Relaxed point defects in Mg2Cu3Pt (R-3m)

Each is one defect in a periodic cell, named by the atoms that it adds and removes. Nearby atoms may have rearranged, and its site needn't be the most stable one. Unless it was free, the lattice is the bulk crystal's, which may come from another functional.

One Mg vacancy (Cu24Mg15Pt8), relaxed in r2SCAN:
47
Lattice="4.8541 8.4075 0 4.8541 -8.4075 0 0 5.605 -8.6173" pbc="T T T"
Pt 4.854 -2.802 -8.583
Mg 4.854 0.024 -8.081
Mg 2.448 4.192 -8.081
Mg 7.26 4.192 -8.081
Mg 4.854 8.407 -8.124
Cu 2.433 0.004 -6.48
Cu 7.275 0.004 -6.48
Cu 1.22 2.105 -6.48
Cu 3.644 2.104 -6.461
Cu 6.064 2.104 -6.461
Cu 8.488 2.105 -6.48
Cu 4.854 4.2 -6.461
Cu 1.224 6.312 -6.453
Cu 3.641 6.299 -6.48
Cu 6.067 6.299 -6.48
Cu 8.484 6.312 -6.453
Cu 4.854 12.599 -6.453
Mg 4.854 8.407 -4.817
Mg 4.854 -0.256 -4.706
Mg 2.206 4.332 -4.706
Mg 7.502 4.332 -4.706
Pt 4.854 2.802 -4.325
Pt 2.518 7.059 -4.31
Pt 7.19 7.059 -4.31
Pt 4.854 11.105 -4.31
Mg 2.466 1.424 -3.835
Mg 7.242 1.424 -3.835
Mg 4.854 5.559 -3.835
Cu 3.622 -0.688 -2.174
Cu 6.086 -0.688 -2.174
Cu 4.854 1.399 -2.169
Cu 1.216 3.481 -2.174
Cu 3.638 3.504 -2.169
Cu 6.07 3.504 -2.169
Cu 8.492 3.481 -2.174
Cu 2.447 5.614 -2.174
Cu 7.261 5.614 -2.174
Cu 4.854 -7.01 -2.118
Cu 1.21 -0.699 -2.118
Cu 8.498 -0.699 -2.118
Mg 4.854 -2.802 -0.65
Mg 2.421 1.398 -0.52
Mg 7.288 1.398 -0.52
Mg 4.854 5.612 -0.52
Pt 2.441 -4.196 -0.019
Pt 7.267 -4.196 -0.019
Pt 4.854 -0.016 -0.019
